Relaxed structures: I4/mcm W2B(001) on I4/mmm Ba2ZrS4(001)

4 cells of W2B(001) on 5 of Ba2ZrS4(001), with [100] along [2-10]; the film is strained by +0.0% and +0.0% in the plane and +0.3% along its normal. The learned potential PET-MAD placed the film on the substrate, for up to three pairs of terminations. DFT then relaxed up to 6 Å on each side of the interface, with the rest of the substrate held and the rest of the film rigid, and the same atoms of each slab alone.

The interface (40 B, 30 Ba, 60 S, 80 W and 15 Zr atoms), relaxed in r2SCAN+rVV10:
225
Lattice="4.9585 9.917 0 -9.917 4.9585 0 0 0 48" pbc="T T F"
S -4.964 4.953 7.195
S -0.006 4.953 7.195
S -4.964 9.911 7.195
S -0.006 9.911 7.195
S 4.952 9.911 7.195
Ba -2.472 2.478 7.63
Ba -7.431 7.436 7.63
Ba -2.472 7.436 7.63
Ba 2.486 7.436 7.63
Ba -2.472 12.395 7.63
Zr -9.914 4.956 9.733
Zr -4.955 4.956 9.733
Zr 0.003 4.956 9.733
Zr -4.955 9.915 9.733
Zr 0.003 9.915 9.733
S -4.952 2.477 9.769
S 0.006 2.477 9.769
S -7.437 4.956 9.768
S -2.478 4.956 9.768
S -4.952 7.435 9.769
S 0.006 7.435 9.769
S -7.437 9.915 9.768
S -2.478 9.915 9.768
S 2.48 9.915 9.768
S -4.952 12.393 9.769
Ba -2.479 2.479 12.005
Ba -7.438 7.438 12.005
Ba -2.479 7.438 12.005
Ba 2.479 7.438 12.005
Ba -2.479 12.396 12.005
S 0 0 12.348
S -4.958 4.958 12.348
S 0 4.958 12.348
S -4.958 9.917 12.348
S 0 9.917 12.348
S -2.479 2.479 15.071
S -7.438 7.438 15.071
S -2.479 7.438 15.071
S 2.479 7.438 15.071
S -2.479 12.396 15.071
Ba 0 0 15.414
Ba -4.958 4.958 15.414
Ba 0 4.958 15.414
Ba -4.958 9.917 15.414
Ba 0 9.917 15.414
S -4.958 2.479 17.65
Zr -2.479 2.479 17.65
S 0 2.479 17.65
S -7.438 4.958 17.65
S -2.479 4.958 17.65
S 2.479 4.958 17.65
Zr -7.438 7.438 17.65
S -4.959 7.438 17.65
Zr -2.479 7.438 17.65
S 0 7.438 17.65
Zr 2.479 7.438 17.65
S -2.479 9.917 17.65
S 2.479 9.917 17.65
S -4.958 12.396 17.65
Zr -2.479 12.396 17.65
Ba 0 0 19.887
Ba -4.958 4.958 19.887
Ba 0 4.958 19.887
Ba -4.958 9.917 19.887
Ba 0 9.917 19.887
S -2.479 2.479 20.23
S -7.438 7.438 20.23
S -2.479 7.438 20.23
S 2.479 7.438 20.23
S -2.479 12.396 20.23
S 0 0 22.953
S -4.958 4.958 22.953
S 0 4.958 22.953
S -4.958 9.917 22.953
S 0 9.917 22.953
Ba -2.479 2.479 23.296
Ba -7.438 7.438 23.296
Ba -2.479 7.438 23.296
Ba 2.479 7.438 23.296
Ba -2.479 12.396 23.296
Zr 0 0.003 25.356
Zr -4.949 4.952 25.384
Zr 0.008 4.969 25.381
Zr -4.966 9.909 25.383
Zr -0.01 9.927 25.382
S -4.962 2.482 25.604
S -2.468 4.953 25.618
S 2.479 4.958 25.604
S -4.962 7.43 25.62
S 0.007 7.45 25.618
S -2.489 9.922 25.619
S 0.007 2.478 25.673
S -7.441 4.954 25.668
S 2.483 9.926 25.665
S -4.964 12.403 25.66
Ba -2.476 7.436 27.534
Ba -2.493 2.492 27.568
Ba -7.416 7.443 27.571
Ba 2.472 7.432 27.564
Ba -2.481 12.38 27.569
S -4.704 4.735 28.756
S 0.256 5.236 28.762
S -5.219 9.703 28.757
S -0.25 10.199 28.759
S -0.002 0.034 29.061
W 0.881 3.799 30.635
W -6.149 4.111 30.63
W -1.302 5.982 30.612
W -3.949 6.311 30.599
W -1.012 8.633 30.598
W -3.655 8.959 30.605
W 1.188 10.831 30.634
W -5.839 11.145 30.635
W -1.159 1.646 30.679
W -3.314 3.691 30.695
W -8.306 6.148 30.678
W 1.307 6.636 30.693
W -6.265 8.31 30.694
W 3.345 8.796 30.676
W -1.641 11.253 30.698
W -3.802 13.299 30.677
B -1.231 3.788 31.569
B -6.16 6.224 31.56
B 1.2 8.72 31.562
B -3.728 11.156 31.567
B -4.958 2.515 31.85
B 2.478 4.993 31.851
B -0.001 0.034 32.009
B -2.48 7.472 32.025
W -5.003 4.606 32.946
W -5.346 9.995 32.95
W 0.043 10.339 32.948
W -0.063 2.15 32.977
W -2.857 2.552 32.994
W 0.388 4.949 32.95
W -7.802 5.057 32.976
W -2.422 5.353 32.975
W 2.439 7.095 32.994
W -4.598 7.412 32.969
W -0.362 7.533 32.971
W -7.398 7.849 32.995
W -2.538 9.592 32.972
W 2.842 9.888 32.976
W -2.102 12.393 32.993
W -4.896 12.795 32.977
B 0 0.035 34.012
B -2.48 7.473 34.02
B -4.959 2.515 34.057
B 2.479 4.993 34.057
B -1.242 3.756 34.31
B -6.195 6.236 34.31
B 1.236 8.709 34.31
B -3.717 11.189 34.309
W -1.203 1.646 35.358
W -3.339 3.722 35.365
W 0.858 3.798 35.358
W -6.154 4.136 35.357
W -1.281 5.856 35.356
W -8.306 6.196 35.358
W -4.096 6.275 35.355
W 1.272 6.613 35.366
W -6.231 8.333 35.366
W -0.863 8.671 35.355
W 3.347 8.75 35.358
W -3.678 9.089 35.355
W 1.195 10.809 35.357
W -5.816 11.148 35.358
W -1.62 11.225 35.366
W -3.757 13.299 35.358
B -1.24 3.753 36.394
B -6.199 6.233 36.394
B 1.239 8.712 36.394
B -3.72 11.191 36.394
B 0 0.036 36.645
B -4.958 2.515 36.645
B 2.48 4.994 36.645
B -2.479 7.474 36.645
W -0.043 2.119 37.737
W -2.876 2.557 37.738
W -5.002 4.598 37.737
W 0.397 4.95 37.74
W -7.834 5.036 37.738
W -2.436 5.392 37.739
W 2.436 7.077 37.737
W -4.561 7.429 37.74
W -0.397 7.515 37.738
W -7.394 7.871 37.739
W -2.522 9.557 37.737
W 2.877 9.908 37.74
W -5.355 9.995 37.738
W 0.043 10.35 37.739
W -2.082 12.387 37.74
W -4.915 12.83 37.739
B -0.001 0.036 38.838
B -4.96 2.515 38.838
B 2.478 4.994 38.838
B -2.48 7.473 38.838
B -1.241 3.755 38.94
B -6.199 6.234 38.94
B 1.238 8.713 38.94
B -3.72 11.192 38.94
W -1.2 1.7 40.098
W -3.294 3.715 40.097
W 0.817 3.797 40.099
W -6.159 4.179 40.098
W -1.282 5.812 40.099
W -8.252 6.195 40.097
W -4.141 6.276 40.099
W 1.279 6.658 40.098
W -6.24 8.291 40.099
W -0.815 8.674 40.097
W 3.297 8.755 40.099
W -3.679 9.137 40.098
W 1.198 10.771 40.099
W -5.773 11.153 40.097
W -1.662 11.235 40.099
W -3.761 13.25 40.099
B 0.002 0.038 40.809
B -4.956 2.518 40.809
B -1.24 3.753 40.828
B 2.482 4.997 40.809
B -6.199 6.233 40.828
B -2.477 7.476 40.809
B 1.239 8.712 40.828
B -3.72 11.191 40.828

The strained slab of I4/mcm W2B(001) alone (40 B and 80 W atoms), relaxed in r2SCAN+rVV10:
120
Lattice="4.9585 9.917 0 -9.917 4.9585 0 0 0 24" pbc="T T F"
W -1.16 1.593 6.928
W -3.407 3.678 6.928
W 0.926 3.84 6.928
W -6.118 4.072 6.928
W -1.321 5.925 6.928
W -8.366 6.157 6.928
W -4.032 6.319 6.928
W 1.319 6.551 6.928
W -6.28 8.405 6.928
W -0.928 8.636 6.928
W 3.406 8.799 6.928
W -3.64 9.031 6.928
W 1.158 10.884 6.928
W -5.886 11.116 6.928
W -1.553 11.278 6.928
W -3.8 13.363 6.928
B -1.241 3.759 7.746
B -6.199 6.239 7.745
B 1.239 8.717 7.745
B -3.72 11.197 7.746
B -0.001 0.04 8.219
B -4.96 2.519 8.218
B 2.478 4.999 8.218
B -2.48 7.478 8.218
W -0.066 2.152 9.223
W -2.848 2.584 9.223
W -5.024 4.631 9.223
W 0.366 4.934 9.223
W -7.806 5.064 9.223
W -2.416 5.366 9.223
W 2.414 7.111 9.223
W -4.592 7.413 9.223
W -0.368 7.543 9.223
W -7.374 7.845 9.223
W -2.545 9.59 9.223
W 2.845 9.892 9.223
W -5.327 10.022 9.223
W 0.064 10.324 9.223
W -2.113 12.372 9.223
W -4.895 12.803 9.223
B -0.001 0.04 10.285
B -4.96 2.519 10.285
B 2.478 4.999 10.285
B -2.48 7.478 10.285
B -1.241 3.759 10.569
B -6.199 6.238 10.569
B 1.239 8.717 10.569
B -3.72 11.197 10.569
W -1.202 1.653 11.613
W -3.346 3.721 11.613
W 0.865 3.798 11.613
W -6.161 4.132 11.613
W -1.279 5.865 11.613
W -8.305 6.2 11.613
W -4.093 6.277 11.613
W 1.277 6.611 11.613
W -6.237 8.344 11.613
W -0.867 8.679 11.613
W 3.345 8.756 11.613
W -3.682 9.091 11.613
W 1.2 10.823 11.613
W -5.826 11.159 11.613
W -1.614 11.235 11.613
W -3.758 13.302 11.613
B -1.241 3.758 12.646
B -6.2 6.238 12.646
B 1.238 8.717 12.646
B -3.72 11.196 12.646
B -0.001 0.041 12.897
B -4.959 2.52 12.897
B 2.479 4.999 12.897
B -2.48 7.479 12.897
W -0.044 2.124 13.989
W -2.877 2.562 13.99
W -5.002 4.603 13.989
W -7.835 5.041 13.99
W 0.397 4.955 13.992
W -2.437 5.397 13.991
W 2.436 7.083 13.989
W -4.562 7.434 13.992
W -0.397 7.52 13.99
W -7.395 7.876 13.991
W -2.523 9.562 13.989
W 2.876 9.913 13.992
W -5.356 10 13.99
W 0.043 10.355 13.991
W -2.083 12.393 13.992
W -4.916 12.835 13.991
B -0.002 0.041 15.09
B -4.96 2.52 15.09
B 2.477 4.999 15.09
B -2.481 7.478 15.09
B -1.242 3.76 15.192
B -6.2 6.239 15.192
B 1.238 8.718 15.192
B -3.721 11.197 15.192
W -1.201 1.705 16.35
W -3.295 3.72 16.35
W -6.159 4.184 16.35
W -8.253 6.2 16.35
W 1.278 6.663 16.35
W -0.815 8.679 16.35
W -3.68 9.143 16.35
W -5.774 11.158 16.35
W 0.817 3.802 16.352
W -1.282 5.817 16.351
W -4.142 6.281 16.352
W -6.241 8.296 16.351
W 3.296 8.76 16.352
W 1.197 10.776 16.351
W -1.662 11.24 16.352
W -3.762 13.255 16.351
B 0.002 0.043 17.061
B -4.957 2.523 17.061
B -1.241 3.759 17.08
B 2.481 5.002 17.061
B -6.199 6.238 17.08
B -2.478 7.481 17.061
B 1.238 8.717 17.08
B -3.72 11.196 17.08

The interface (40 B, 30 Ba, 60 S, 80 W and 15 Zr atoms), relaxed in r2SCAN+rVV10:
225
Lattice="4.9585 9.917 0 -9.917 4.9585 0 0 0 48" pbc="T T F"
S -4.964 4.953 7.143
S -0.006 4.953 7.143
S -4.964 9.911 7.143
S -0.006 9.911 7.143
S 4.952 9.911 7.143
Ba -2.472 2.478 7.578
Ba -7.431 7.436 7.578
Ba -2.472 7.436 7.578
Ba 2.486 7.436 7.578
Ba -2.472 12.395 7.578
S -4.952 2.477 9.717
S 0.006 2.477 9.717
Zr -9.914 4.956 9.681
S -7.437 4.956 9.716
Zr -4.955 4.956 9.681
S -2.478 4.956 9.716
Zr 0.003 4.956 9.681
S -4.952 7.435 9.717
S 0.006 7.435 9.717
S -7.437 9.915 9.716
Zr -4.955 9.915 9.681
S -2.478 9.915 9.716
Zr 0.003 9.915 9.681
S 2.48 9.915 9.716
S -4.952 12.393 9.717
Ba -2.479 2.479 11.953
Ba -7.438 7.438 11.953
Ba -2.479 7.438 11.953
Ba 2.479 7.438 11.953
Ba -2.479 12.396 11.953
S 0 0 12.295
S -4.958 4.958 12.295
S 0 4.958 12.295
S -4.958 9.917 12.295
S 0 9.917 12.295
S -2.479 2.479 15.019
S -7.438 7.438 15.019
S -2.479 7.438 15.019
S 2.479 7.438 15.019
S -2.479 12.396 15.019
Ba 0 0 15.362
Ba -4.958 4.958 15.362
Ba 0 4.958 15.362
Ba -4.958 9.917 15.362
Ba 0 9.917 15.362
S -4.958 2.479 17.598
Zr -2.479 2.479 17.598
S 0 2.479 17.598
S -7.438 4.958 17.598
S -2.479 4.958 17.598
S 2.479 4.958 17.598
Zr -7.438 7.438 17.598
S -4.959 7.438 17.598
Zr -2.479 7.438 17.598
S 0 7.438 17.598
Zr 2.479 7.438 17.598
S -2.479 9.917 17.598
S 2.479 9.917 17.598
S -4.958 12.396 17.598
Zr -2.479 12.396 17.598
Ba 0 0 19.834
Ba -4.958 4.958 19.834
Ba 0 4.958 19.834
Ba -4.958 9.917 19.834
Ba 0 9.917 19.834
S -2.479 2.479 20.177
S -7.438 7.438 20.177
S -2.479 7.438 20.177
S 2.479 7.438 20.177
S -2.479 12.396 20.177
S 0 0 22.901
S -4.958 4.958 22.901
S 0 4.958 22.901
S -4.958 9.917 22.901
S 0 9.917 22.901
Ba -2.479 2.479 23.244
Ba -7.438 7.438 23.244
Ba -2.479 7.438 23.244
Ba 2.479 7.438 23.244
Ba -2.479 12.396 23.244
Zr 0.005 0.019 25.324
Zr -4.963 4.941 25.325
Zr -0.018 4.963 25.325
Zr -4.958 9.917 25.294
Zr 0.019 9.913 25.325
S -7.438 4.959 25.427
S 0 7.438 25.427
S 0.006 2.486 25.648
S -2.486 4.964 25.649
S -4.88 7.438 25.606
S -7.438 9.839 25.606
S 2.486 9.912 25.648
S -2.479 9.996 25.606
S -5.037 12.397 25.607
S -0.005 12.39 25.649
Ba -7.293 7.323 27.53
Ba 2.363 7.293 27.531
Ba -2.364 7.584 27.531
Ba -2.624 12.513 27.53
Ba -2.478 2.478 27.592
S -5.481 4.621 28.745
S -9.396 5.3 28.745
S -0.341 5.481 28.745
S 0.339 9.397 28.744
S -4.959 9.919 29.065
B 1.292 3.704 29.948
B -3.703 6.253 29.948
B 3.701 8.627 29.948
B -1.293 11.176 29.948
W -1.297 0.836 30.622
W -0.834 3.664 30.622
W -3.663 4.127 30.622
W 0.833 11.216 30.621
W -6.232 3.28 30.674
W 1.207 5.792 30.68
W -5.791 6.169 30.68
W -1.682 6.233 30.673
W -8.645 6.641 30.673
W -3.822 8.278 30.686
W 1.68 8.647 30.673
W -6.6 8.782 30.686
W -1.209 9.088 30.68
W -3.318 11.057 30.687
W -6.097 11.56 30.687
W -4.128 13.67 30.68
B -2.48 2.482 31.81
B 1.232 3.724 31.8
B -3.723 6.193 31.8
B 3.721 8.687 31.8
B -1.233 11.156 31.801
B -7.439 4.961 31.86
B -0.001 7.44 31.86
B -4.959 9.919 32.054
W -4.563 2.444 33.017
W -0.398 2.519 33.018
W -2.517 4.564 33.017
W -9.523 4.918 33.011
W -5.354 5.004 33.011
W 0.043 5.356 33.011
W -7.466 7.044 33.033
W -2.083 7.413 33.033
W 2.082 7.467 33.034
W -4.895 7.816 33.046
W -0.044 9.525 33.011
W -7.063 9.855 33.046
W -2.856 9.983 33.047
W 2.515 10.316 33.017
W -5.023 12.022 33.046
W -2.453 12.795 33.034
B -2.479 2.482 34.103
B -7.438 4.961 34.103
B 0 7.44 34.103
B -4.959 9.919 34.081
B 1.229 3.71 34.36
B -3.709 6.191 34.36
B 3.707 8.689 34.36
B -1.231 11.169 34.36
W -1.284 0.872 35.408
W -6.242 3.351 35.408
W -0.871 3.68 35.409
W -3.677 4.09 35.406
W 1.195 5.83 35.408
W -5.829 6.159 35.409
W -1.609 6.244 35.407
W -8.636 6.569 35.406
W -3.763 8.309 35.408
W 1.609 8.638 35.409
W -6.568 8.723 35.407
W -1.198 9.048 35.406
W -3.35 11.117 35.409
W 0.87 11.202 35.407
W -6.157 11.528 35.406
W -4.088 13.681 35.407
B 1.236 3.72 36.435
B -3.722 6.199 36.435
B 3.716 8.679 36.435
B -1.243 11.158 36.435
B -2.482 2.481 36.718
B -7.441 4.96 36.718
B -0.003 7.439 36.718
B -4.961 9.918 36.718
W -4.567 2.431 37.8
W -0.395 2.527 37.797
W -2.53 4.568 37.797
W -9.526 4.91 37.8
W -5.353 5.006 37.797
W 0.045 5.353 37.798
W -7.488 7.047 37.797
W -2.088 7.39 37.8
W 2.085 7.486 37.797
W -4.913 7.833 37.798
W -0.05 9.526 37.797
W -7.047 9.869 37.8
W -2.874 9.965 37.797
W 2.525 10.312 37.798
W -5.009 12.005 37.797
W -2.434 12.791 37.798
B -2.483 2.482 38.878
B -7.442 4.961 38.878
B -0.004 7.44 38.878
B -4.962 9.919 38.878
B 1.237 3.719 39.043
B -3.722 6.198 39.043
B 3.716 8.677 39.043
B -1.242 11.156 39.043
W -1.337 0.823 40.139
W -6.295 3.303 40.139
W -0.824 3.632 40.136
W -3.635 4.138 40.139
W 1.143 5.782 40.139
W -5.783 6.111 40.136
W -1.66 6.292 40.143
W -8.593 6.617 40.139
W -3.816 8.261 40.139
W 1.655 8.59 40.136
W -6.618 8.771 40.143
W -1.156 9.096 40.139
W -3.303 11.069 40.136
W 0.82 11.25 40.143
W -6.114 11.575 40.139
W -4.139 13.73 40.143
B 1.237 3.716 40.895
B -3.722 6.196 40.895
B 3.716 8.675 40.895
B -1.243 11.154 40.895

The strained slab of I4/mcm W2B(001) alone (40 B and 80 W atoms), relaxed in r2SCAN+rVV10:
120
Lattice="4.9585 9.917 0 -9.917 4.9585 0 0 0 24" pbc="T T F"
B 1.238 3.723 6.524
B -3.72 6.202 6.524
B 3.717 8.681 6.524
B -1.241 11.161 6.524
W -1.327 0.848 7.284
W -6.287 3.328 7.283
W -0.846 3.636 7.284
W -3.635 4.119 7.284
W 1.151 5.807 7.283
W -5.804 6.117 7.284
W -1.637 6.288 7.284
W -8.592 6.597 7.283
W -3.806 8.286 7.284
W 1.633 8.596 7.284
W -6.595 8.768 7.283
W -1.155 9.077 7.284
W -3.326 11.074 7.284
W 0.843 11.247 7.283
W -6.114 11.556 7.284
W -4.116 13.726 7.284
B 1.238 3.723 8.37
B -3.72 6.202 8.371
B 3.717 8.681 8.371
B -1.241 11.161 8.37
B -2.481 2.483 8.57
B -7.439 4.963 8.57
B -0.002 7.442 8.571
B -4.96 9.921 8.571
W -4.582 2.428 9.617
W -0.38 2.539 9.617
W -2.536 4.584 9.617
W -9.54 4.907 9.617
W -5.339 5.018 9.617
W 0.054 5.341 9.617
W -7.495 7.064 9.617
W -2.103 7.386 9.617
W 2.099 7.498 9.617
W -4.904 7.82 9.617
W -0.057 9.543 9.617
W -7.061 9.865 9.616
W -2.86 9.977 9.617
W 2.533 10.3 9.617
W -5.016 12.022 9.617
W -2.425 12.779 9.617
B -2.481 2.483 10.681
B -7.439 4.963 10.681
B -0.001 7.442 10.68
B -4.96 9.921 10.681
B 1.238 3.723 10.979
B -3.721 6.202 10.979
B 3.717 8.681 10.979
B -1.242 11.161 10.979
W -1.285 0.874 12.001
W -6.243 3.353 12.001
W -0.872 3.682 12.002
W -3.678 4.092 12
W 1.194 5.832 12.001
W -5.83 6.161 12.002
W -1.61 6.245 12.001
W -8.637 6.571 12
W -3.764 8.311 12.001
W 1.608 8.64 12.002
W -6.568 8.725 12.001
W -1.199 9.05 12
W -3.351 11.119 12.002
W 0.869 11.204 12.001
W -6.158 11.53 12
W -4.089 13.683 12.001
B 1.236 3.722 13.029
B -3.723 6.201 13.029
B 3.715 8.681 13.029
B -1.244 11.16 13.029
B -2.483 2.483 13.311
B -7.441 4.962 13.311
B -0.004 7.441 13.311
B -4.962 9.92 13.311
W -4.568 2.433 14.393
W -0.396 2.529 14.39
W -2.53 4.569 14.39
W -9.527 4.912 14.393
W -5.354 5.008 14.39
W 0.044 5.355 14.391
W -7.489 7.049 14.39
W -2.089 7.391 14.393
W 2.084 7.488 14.39
W -4.914 7.835 14.391
W -0.051 9.528 14.39
W -7.048 9.871 14.393
W -2.875 9.967 14.39
W 2.524 10.314 14.391
W -5.01 12.007 14.39
W -2.435 12.793 14.391
B -2.484 2.483 15.471
B -7.442 4.963 15.471
B -0.005 7.442 15.471
B -4.963 9.921 15.471
B 1.236 3.721 15.636
B -3.723 6.2 15.636
B 3.715 8.679 15.636
B -1.243 11.158 15.636
W -1.337 0.825 16.732
W -6.296 3.304 16.732
W -0.825 3.634 16.73
W -3.636 4.139 16.732
W 1.142 5.784 16.732
W -5.784 6.113 16.73
W -1.661 6.294 16.736
W -8.594 6.619 16.732
W -3.817 8.263 16.732
W 1.654 8.592 16.73
W -6.619 8.773 16.736
W -1.156 9.098 16.732
W -3.304 11.071 16.73
W 0.819 11.252 16.736
W -6.115 11.577 16.732
W -4.14 13.732 16.736
B 1.236 3.718 17.488
B -3.723 6.198 17.488
B 3.715 8.677 17.488
B -1.244 11.156 17.488

The interface (40 B, 30 Ba, 60 S, 80 W and 15 Zr atoms), relaxed in r2SCAN+rVV10:
225
Lattice="4.9585 9.917 0 -9.917 4.9585 0 0 0 46.08" pbc="T T F"
S -4.964 4.953 6.532
S -0.006 4.953 6.532
S -4.964 9.911 6.532
S -0.006 9.911 6.532
S 4.952 9.911 6.532
Ba -2.472 2.478 6.967
Ba -7.431 7.436 6.967
Ba -2.472 7.436 6.967
Ba 2.486 7.436 6.967
Ba -2.472 12.395 6.967
S -4.952 2.477 9.106
S 0.006 2.477 9.106
Zr -9.914 4.956 9.07
S -7.437 4.956 9.105
Zr -4.955 4.956 9.07
S -2.478 4.956 9.105
Zr 0.003 4.956 9.07
S -4.952 7.435 9.106
S 0.006 7.435 9.106
S -7.437 9.915 9.105
Zr -4.955 9.915 9.07
S -2.478 9.915 9.105
Zr 0.003 9.915 9.07
S 2.48 9.915 9.105
S -4.952 12.393 9.106
Ba -2.479 2.479 11.342
Ba -7.438 7.438 11.342
Ba -2.479 7.438 11.342
Ba 2.479 7.438 11.342
Ba -2.479 12.396 11.342
S 0 0 11.685
S -4.958 4.958 11.685
S 0 4.958 11.685
S -4.958 9.917 11.685
S 0 9.917 11.685
S -2.479 2.479 14.408
S -7.438 7.438 14.408
S -2.479 7.438 14.408
S 2.479 7.438 14.408
S -2.479 12.396 14.408
Ba 0 0 14.751
Ba -4.958 4.958 14.751
Ba 0 4.958 14.751
Ba -4.958 9.917 14.751
Ba 0 9.917 14.751
S -4.958 2.479 16.987
Zr -2.479 2.479 16.987
S 0 2.479 16.987
S -7.438 4.958 16.987
S -2.479 4.958 16.987
S 2.479 4.958 16.987
Zr -7.438 7.438 16.987
S -4.959 7.438 16.987
Zr -2.479 7.438 16.987
S 0 7.438 16.987
Zr 2.479 7.438 16.987
S -2.479 9.917 16.987
S 2.479 9.917 16.987
S -4.958 12.396 16.987
Zr -2.479 12.396 16.987
Ba 0 0 19.224
Ba -4.958 4.958 19.224
Ba 0 4.958 19.224
Ba -4.958 9.917 19.224
Ba 0 9.917 19.224
S -2.479 2.479 19.567
S -7.438 7.438 19.567
S -2.479 7.438 19.567
S 2.479 7.438 19.567
S -2.479 12.396 19.567
S 0 0 22.29
S -4.958 4.958 22.29
S 0 4.958 22.29
S -4.958 9.917 22.29
S 0 9.917 22.29
Ba -2.479 2.479 22.633
Ba -7.438 7.438 22.633
Ba -2.479 7.438 22.633
Ba 2.479 7.438 22.633
Ba -2.479 12.396 22.633
Zr 0.017 9.916 24.689
Zr 4.944 9.917 24.688
Zr -4.979 4.965 24.768
S -2.506 4.975 24.847
S -4.958 7.437 24.758
S -7.409 9.9 24.848
Zr -4.936 9.909 24.768
S -0.026 2.443 24.924
Zr 0.001 4.958 24.936
S 0.028 7.473 24.926
S -4.939 12.417 24.899
S -0.017 12.374 24.9
S -7.479 4.944 24.975
S -2.436 9.929 24.974
S 2.481 9.917 25.183
Ba -2.547 2.658 26.938
Ba 2.55 7.26 26.937
Ba -2.543 7.41 26.885
Ba -7.373 7.464 26.884
Ba -2.478 12.394 27.056
S -4.99 5.026 27.495
S 0.001 4.955 27.459
S -4.917 9.848 27.496
S -9.7 4.97 28.02
S -0.203 9.897 28.02
B -6.144 4.966 29.05
B -3.759 9.902 29.05
B -0.011 11.298 29.279
B -4.933 13.486 29.28
B -2.481 6.239 29.528
B -7.421 8.628 29.528
B -1.232 2.487 29.552
B 1.248 7.422 29.553
W -8.149 4.902 30.109
W -4.185 5.024 30.128
W 1.196 9.494 30.126
W -5.718 9.844 30.128
W -1.754 9.965 30.108
W 3.777 10.332 30.126
W -1.256 4.545 30.159
W 1.271 5.364 30.16
W -3.765 11.886 30.238
W -1.179 12.898 30.237
W -3.295 2.465 30.262
W 0.827 2.496 30.273
W -6.251 6.945 30.255
W -0.812 7.413 30.273
W 3.31 7.444 30.263
W -3.651 7.922 30.255
B -0.029 11.128 31.276
B -4.915 13.656 31.277
B -1.236 2.462 31.43
B -2.488 6.167 31.358
B 1.25 7.447 31.43
B -7.414 8.7 31.358
B -6.21 4.953 31.581
B -3.692 9.914 31.581
W -0.029 0.762 32.538
W 0.044 9.147 32.539
W -4.974 3.252 32.559
W 0.44 3.693 32.564
W -2.444 4.17 32.559
W 2.459 5.738 32.559
W -4.479 6.17 32.57
W -0.425 6.216 32.564
W -7.422 6.659 32.57
W -2.48 8.209 32.569
W 2.937 8.65 32.555
W -5.422 8.697 32.57
W -1.977 11.133 32.562
W 2.036 11.177 32.555
W -4.928 11.615 32.56
W -2.967 13.652 32.562
B -6.199 4.949 33.605
B -3.703 9.919 33.605
B -1.235 2.469 33.657
B 1.25 7.441 33.657
B -2.462 6.194 33.897
B -7.44 8.672 33.897
B 0.02 11.156 33.895
B -4.964 13.627 33.895
W -3.238 2.466 34.938
W 0.773 2.482 34.936
W -1.239 4.481 34.939
W -8.196 4.945 34.938
W -4.185 4.961 34.936
W 1.255 5.429 34.937
W -6.198 6.96 34.939
W -0.758 7.424 34.938
W 3.252 7.44 34.936
W -3.704 7.908 34.937
W 1.24 9.439 34.939
W -5.717 9.903 34.938
W -1.706 9.92 34.936
W 3.734 10.387 34.937
W -3.718 11.919 34.939
W -1.224 12.867 34.937
B -2.471 6.191 35.964
B -7.429 8.671 35.964
B 0.009 11.15 35.964
B -4.95 13.629 35.964
B -1.232 2.472 36.289
B -6.191 4.951 36.289
B 1.247 7.431 36.289
B -3.711 9.91 36.289
W -0.013 0.747 37.326
W -4.971 3.226 37.326
W 0.494 3.693 37.32
W -2.452 4.199 37.323
W 2.466 5.705 37.326
W -4.465 6.172 37.32
W -0.479 6.212 37.325
W -7.411 6.678 37.323
W -2.492 8.185 37.326
W -5.437 8.691 37.325
W 2.973 8.652 37.32
W 0.027 9.158 37.323
W -1.985 11.131 37.32
W 2.001 11.17 37.325
W -4.931 11.637 37.323
W -2.958 13.649 37.325
B -1.232 2.472 38.315
B -6.19 4.952 38.315
B 1.247 7.431 38.315
B -3.711 9.91 38.315
B -2.476 6.189 38.793
B -7.434 8.668 38.793
B 0.003 11.148 38.793
B -4.955 13.627 38.793
W -3.15 2.455 39.626
W 0.69 2.481 39.619
W -1.247 4.388 39.625
W -8.108 4.935 39.626
W -4.269 4.96 39.619
W 1.255 5.513 39.625
W -6.205 6.868 39.625
W -0.671 7.414 39.626
W 3.169 7.439 39.619
W -3.704 7.992 39.625
W 1.232 9.347 39.625
W -5.629 9.893 39.626
W -1.789 9.918 39.619
W 3.734 10.471 39.625
W -3.726 11.826 39.625
W -1.225 12.95 39.625
